Tetragonal Cs2SbO3F from first principles

Cs2SbO3F was built from Rb2NbO3F (I4mm; itself a constructed crystal) by replacing Rb by K, then replacing Nb by Sb, then replacing K by Cs.

How was it computed?
The geometry is from r2SCAN (our DFT code, 500 eV cutoff) under symmetry constraints. Single-point runs followed with the hybrid HSE06 (VASP). Values from PBEsol (our DFT code) follow a separate relaxation.

Computing times, on virtual CPUs of a shared Intel Xeon server
Method | k-points | One run
r2SCAN (our DFT code) | 7×7×7 | 66 s on 1 CPU
PBEsol (our DFT code) | 7×7×7 | 64 s on 1 CPU
r2SCAN+D3(BJ) (our DFT code) | 7×7×7 | 3 min on 1 CPU
TASK (VASP) | 7×7×7 | not given
HSE06 (VASP) | 4×4×4 | not given
HISS (our DFT code) | 4×4×4 | 1.7 min on 1 CPU
One run is the wall time to compute the 7-atom cell from scratch, at fixed geometry with those k-points, plus any analysis of its bands, orbitals and charges, which differs between methods.

Spin-orbit coupling is left out of the properties listed below, though the crystal holds Sb.

Where are the atoms?
data_Cs2SbO3F
_symmetry_space_group_name_H-M 'I4mm'
_symmetry_Int_Tables_number 107
_cell_length_a 4.029
_cell_length_b 4.029
_cell_length_c 15.876
_cell_angle_alpha 90
_cell_angle_beta 90
_cell_angle_gamma 90
loop_
_atom_site_label
_atom_site_fract_x
_atom_site_fract_y
_atom_site_fract_z
O1 0 0 0.4675
O2 0 0.5 0.3324
F1 0 0 0.2185
Cs1 0 0 0.0032
Cs2 0 0 0.6884
Sb1 0 0 0.3489

What is known of its stability?
At 0 K, r2SCAN finds no imaginary vibration at the zone centre.

What does the calculation predict?
Property | Method and value
Band gap (eV) | r2SCAN gives 1.36, HSE06 gives 2.23, PBEsol gives 0.74
Formation energy (eV/atom) | r2SCAN gives −1.926, PBEsol gives −1.799
Volume per atom (Å³) | r2SCAN gives 18.41, PBEsol gives 18.22
Mean static permittivity | r2SCAN gives 9.6, PBEsol gives 11.0

In r2SCAN the gap is indirect; the valence edge is mainly O p. The hybrid HISS in our DFT code disagrees on the band gap, giving 3.23 eV. The machine-learned potential SevenNet-0 disagrees on the volume per atom, giving 20.41 Å³.